Relaxed crystal structures

Cu2V4O11 (C2/m), relaxed in r2SCAN+rVV10:
{"group": "C2/m", "cell": {"a": 14.52, "b": 3.455, "c": 8.74, "beta": 123.35}, "sites": [["Cu", "4i", 0.1071, 0, 0.711], ["V", "4i", 0.146, 0, 0.1308], ["V", "4i", 0.3659, 0, 0.5645], ["O", "2a", 0, 0, 0], ["O", "4i", 0.1689, 0, 0.419], ["O", "4i", 0.1696, 0, -0.0286], ["O", "4i", 0.3223, 0, 0.3324], ["O", "4i", 0.3438, 0, 0.7891], ["O", "4i", 0.4988, 0, 0.3269]]}

Si4B2O11 (C2), relaxed in r2SCAN+rVV10:
{"group": "C2", "cell": {"a": 9.075, "b": 5.31, "c": 9.496, "beta": 100.43}, "sites": [["B", "4c", 0.1327, 0.059, 0.0002], ["Si", "4c", 0.2285, -0.0033, 0.2963], ["Si", "4c", 0.8836, -0.0033, 0.2957], ["O", "2a", 0, 0.1846, 0], ["O", "4c", 0.2211, -0.0148, 0.1242], ["O", "4c", 0.8256, 0.9852, 0.1237], ["O", "4c", 0.0636, 1.0015, 0.3367], ["O", "4c", 0.3203, 0.2448, 0.3594], ["O", "4c", 0.8162, 0.2447, 0.3594]]}

Ga2Si4O11 (P-1), relaxed in r2SCAN+rVV10:
{"group": "P-1", "cell": {"a": 5.265, "b": 5.272, "c": 9.449, "alpha": 86.43, "beta": 99.36, "gamma": 118.64}, "sites": [["Ga", "2i", 0.6898, 0.3106, 0.0001], ["Si", "2i", 0.7256, 0.9919, 0.3001], ["Si", "2i", 0.0767, 0.642, 0.3014], ["O", "1e", 0.5, 0.5, 0], ["O", "2i", 0.6289, 0.0109, 0.1285], ["O", "2i", 0.0466, 0.5922, 0.1293], ["O", "2i", 0.4234, 0.8004, 0.3663], ["O", "2i", 0.903, 0.3201, 0.3662], ["O", "2i", 0.9316, 0.8393, 0.3317]]}

Ga2Si4O11 (P1), relaxed in r2SCAN+rVV10:
{"group": "P1", "cell": {"a": 5.204, "b": 5.212, "c": 9.435, "alpha": 86.54, "beta": 99.35, "gamma": 118.07}, "sites": [["Ga", "1a", 0.6868, 0.3136, 0.0001], ["Ga", "1a", 0.3205, 0.6792, 0.9998], ["Si", "1a", 0.7396, 0.9939, 0.2929], ["Si", "1a", 0.283, 0.0013, 0.6958], ["Si", "1a", 0.085, 0.6495, 0.2945], ["Si", "1a", 0.9233, 0.3595, 0.6951], ["O", "1a", 0.4162, 0.3984, 0.0391], ["O", "1a", 0.6609, -0.0005, 0.1183], ["O", "1a", 0.4013, 0.9759, 0.8647], ["O", "1a", 0.0399, 0.619, 0.1194], ["O", "1a", 0.945, 0.4319, 0.8642], ["O", "1a", 0.4341, 0.7952, 0.355], ["O", "1a", 0.578, 0.2028, 0.6246], ["O", "1a", 0.9039, 0.3251, 0.3555], ["O", "1a", 0.1073, 0.6754, 0.6257], ["O", "1a", 0.9584, 0.8558, 0.3393], ["O", "1a", 0.0706, 0.1526, 0.6777]]}

Na2V4O11 (C2/m), relaxed in r2SCAN+rVV10:
{"group": "C2/m", "cell": {"a": 14.974, "b": 3.53, "c": 9.832, "beta": 129.43}, "sites": [["Na", "4i", 0.1398, 0, 0.7688], ["V", "4i", 0.1528, 0, 0.1644], ["V", "4i", 0.374, 0, 0.5896], ["O", "2a", 0, 0, 0], ["O", "4i", 0.1621, 0, 0.4007], ["O", "4i", 0.1958, 0, 0.0504], ["O", "4i", 0.3313, 0, 0.3828], ["O", "4i", 0.3419, 0, 0.7749], ["O", "4i", 0.4864, 0, 0.2825]]}

Si4As2O11 (P3m1), relaxed in r2SCAN+rVV10:
{"group": "P3m1", "cell": {"a": 5.269, "c": 11.13}, "sites": [["As", "1a", 0, 0, 0.536], ["As", "1c", "2/3", "1/3", 0.5353], ["Si", "1b", "1/3", "2/3", 0.1513], ["Si", "1c", "2/3", "1/3", 0.151], ["Si", "1b", "1/3", "2/3", 0.8619], ["Si", "1c", "2/3", "1/3", 0.8611], ["O", "1b", "1/3", "2/3", 0.0054], ["O", "1c", "2/3", "1/3", 0.005], ["O", "3d", 0.5, 0.5, 0.1969], ["O", "3d", 0.4997, 0.5003, 0.8115], ["O", "3d", 0.8336, 0.1664, 0.4523]]}

Si4As2O11 (Cm), relaxed in r2SCAN+rVV10:
{"group": "Cm", "cell": {"a": 9.139, "b": 5.269, "c": 11.875, "beta": 112.41}, "sites": [["As", "2a", 0.0903, 0, 0.542], ["As", "2a", 0.758, 0, 0.5431], ["Si", "2a", 0.2527, 0, 0.8712], ["Si", "2a", 0.5865, 0, 0.8724], ["Si", "2a", 0.398, 0, 0.1649], ["Si", "2a", 0.7318, 0, 0.166], ["O", "2a", 0.3249, 0, 0.0169], ["O", "2a", 0.6586, 0, 0.0178], ["O", "2a", 0.3948, 0, 0.8211], ["O", "4b", 0.1443, 0.2505, 0.821], ["O", "2a", 0.5874, 0, 0.2113], ["O", "4b", 0.3375, 0.2494, 0.2115], ["O", "2a", 0.8816, 0, 0.4576], ["O", "4b", 0.6327, 0.2495, 0.4583]]}

K2V4O11 (C2/m), relaxed in r2SCAN+rVV10:
{"group": "C2/m", "cell": {"a": 16.204, "b": 3.579, "c": 10.329, "beta": 132.25}, "sites": [["K", "4i", 0.1366, 0, 0.7572], ["V", "4i", 0.1481, 0, 0.1673], ["V", "4i", 0.3674, 0, 0.5935], ["O", "2a", 0, 0, 0], ["O", "4i", 0.1646, 0, 0.3978], ["O", "4i", 0.186, 0, 0.0577], ["O", "4i", 0.3218, 0, 0.3896], ["O", "4i", 0.345, 0, 0.775], ["O", "4i", 0.4987, 0, 0.2786]]}

Li2V4O11 (C2/m), relaxed in r2SCAN+rVV10:
{"group": "C2/m", "cell": {"a": 14.774, "b": 3.475, "c": 8.856, "beta": 124.49}, "sites": [["Li", "4i", 0.1146, 0, 0.727], ["V", "4i", 0.1459, 0, 0.1342], ["V", "4i", 0.3654, 0, 0.5634], ["O", "2a", 0, 0, 0], ["O", "4i", 0.1674, 0, 0.4176], ["O", "4i", 0.1688, 0, 0.9787], ["O", "4i", 0.3166, 0, 0.3347], ["O", "4i", 0.3461, 0, 0.7896], ["O", "4i", 0.4974, 0, 0.6667]]}

Cs2V4O11 (Pmm2), relaxed in r2SCAN+rVV10:
{"group": "Pmm2", "cell": {"a": 5.514, "b": 9.855, "c": 5.184}, "sites": [["Cs", "1a", 0, 0, 0], ["Cs", "1d", 0.5, 0.5, 0.0052], ["V", "2g", 0, 0.3311, 0.478], ["V", "2h", 0.5, 0.1401, 0.5274], ["O", "1b", 0, 0.5, 0.3534], ["O", "2e", 0.2845, 0, 0.4942], ["O", "2g", 0, 0.3372, 0.7879], ["O", "2h", 0.5, 0.1761, 0.8276], ["O", "4i", 0.263, 0.2529, 0.372]]}
